Relaxed point defects in LaSiSbO6 (P-6c2)

Each is one defect in a periodic cell, named by the atoms that it adds and removes. Nearby atoms may have rearranged, and its site needn't be the most stable one. Unless it was free, the lattice is the bulk crystal's, which may come from another functional.

Sb in place of one La atom (La7O48Sb9Si8, charge +1, atomic moments summing to 0.9 μB), relaxed in r2SCAN:
72
Lattice="10.012 0 0 5.006 8.6707 0 0 0 10.4672" pbc="T T T"
Si 10.06 2.893 0.018
Si 7.492 7.175 0.018
Si 12.487 7.26 0.019
Sb 2.496 1.436 0.051
Sb 7.518 1.438 0.051
Sb 5.005 5.784 0.051
O 4.173 1.672 1.054
O 6.474 2.772 1.054
O 11.499 2.781 1.058
O 4.372 4.214 1.054
O 9.431 4.21 1.051
O 6.676 5.985 1.057
O 11.663 6.054 1.051
O 8.946 7.063 1.053
O 14.032 7.159 1.149
O 11.864 8.561 1.059
O 9.2 1.608 1.151
O 6.805 8.564 1.151
La 7.548 4.323 2.607
La 12.506 4.37 2.608
La 9.988 8.636 2.608
Sb 5.01 8.663 2.626
O 9.204 1.6 4.074
O 14.042 7.169 4.074
O 6.797 8.566 4.074
O 4.174 1.672 4.17
O 6.476 2.772 4.17
O 11.499 2.781 4.167
O 4.373 4.216 4.169
O 9.431 4.209 4.173
O 6.678 5.986 4.168
O 11.665 6.057 4.174
O 8.946 7.065 4.172
O 11.865 8.561 4.167
Sb 2.498 1.437 5.175
Sb 7.517 1.438 5.176
Si 5.007 2.887 5.228
Si 10.063 2.895 5.208
Sb 5.007 5.784 5.175
Sb 10.014 5.777 5.243
Si 7.493 7.174 5.209
Si 12.484 7.262 5.209
O 10.862 1.666 6.234
O 8.584 2.74 6.189
O 13.359 6.059 6.188
O 6.03 7.097 6.234
O 8.097 8.534 6.189
O 13.149 8.567 6.235
O 5.883 1.7 6.272
O 3.54 2.723 6.27
O 5.597 4.239 6.271
O 10.669 4.222 6.276
O 8.34 5.988 6.277
O 11.033 7.122 6.276
La 2.553 4.337 7.85
La 5.005 8.665 7.849
La 4.983 0.037 7.85
La 7.487 4.29 7.85
O 5.883 1.698 9.421
O 3.539 2.721 9.421
O 5.595 4.238 9.419
O 10.667 4.22 9.415
O 8.339 5.989 9.415
O 11.034 7.123 9.417
O 10.859 1.664 9.459
O 8.582 2.74 9.501
O 13.36 6.057 9.499
O 6.029 7.097 9.458
O 8.097 8.533 9.502
O 13.149 8.567 9.458
Sb 10.014 5.777 10.448
Si 5.006 2.886 10.463

Sb in place of one Si atom (La8O48Sb9Si7, charge +1), loosely relaxed in r2SCAN:
72
Lattice="10.012 0 0 5.006 8.6707 0 0 0 10.4672" pbc="T T T"
Sb 2.612 1.38 0
O 6.482 2.782 1.012
O 11.685 5.995 1.011
O 6.863 8.555 1.014
O 9.028 1.619 1.132
O 4.223 1.672 1.056
O 1.592 2.672 1.139
O 4.398 4.227 1.057
O 9.403 4.373 1.136
O 6.652 6.026 1.056
O 13.978 7.079 1.057
O 8.953 7.151 1.057
O 11.852 8.507 1.058
La 7.453 4.346 2.654
La 2.544 4.373 2.654
La 5.02 8.616 2.652
La 10.012 8.668 2.67
O 4.153 1.691 4.188
O 9.177 1.676 4.188
O 6.464 2.75 4.182
O 11.479 2.772 4.187
O 4.404 4.222 4.181
O 9.378 4.218 4.187
O 6.656 6.034 4.185
O 11.667 6.029 4.181
O 8.972 7.083 4.188
O 13.972 7.079 4.181
O 6.898 8.555 4.182
O 11.906 8.56 4.187
Sb 2.492 1.45 5.232
Sb 7.519 1.449 5.233
Si 5.005 2.877 5.231
Si 10.011 2.889 5.232
Sb 5.003 5.778 5.232
Sb 10.013 5.766 5.232
Si 7.518 7.23 5.232
Si 12.506 7.228 5.232
O 5.858 1.692 6.275
O 10.846 1.676 6.276
O 3.546 2.753 6.281
O 8.543 2.773 6.275
O 5.609 4.222 6.281
O 10.644 4.218 6.276
O 8.357 6.03 6.281
O 13.367 6.033 6.282
O 6.052 7.078 6.28
O 11.052 7.084 6.275
O 8.118 8.562 6.277
O 13.124 8.555 6.281
La 2.555 4.348 7.81
La 7.471 4.371 7.811
La 4.989 8.615 7.809
La 10.012 8.669 7.794
O 0.982 1.615 9.327
O 8.422 2.67 9.331
O 10.619 4.374 9.325
O 5.786 1.673 9.405
O 5.613 4.227 9.406
O 13.37 6.027 9.406
O 6.044 7.08 9.408
O 11.07 7.153 9.406
O 8.169 8.509 9.407
O 3.528 2.783 9.452
O 8.338 5.997 9.451
O 13.161 8.554 9.451
Sb 7.394 1.376 10.465
Si 5.005 2.915 10.465
Sb 10.016 2.888 10.464
Sb 5.004 5.777 10.465
Sb 10.012 5.905 10.464
Si 7.485 7.21 10.466
Si 12.537 7.209 10.465
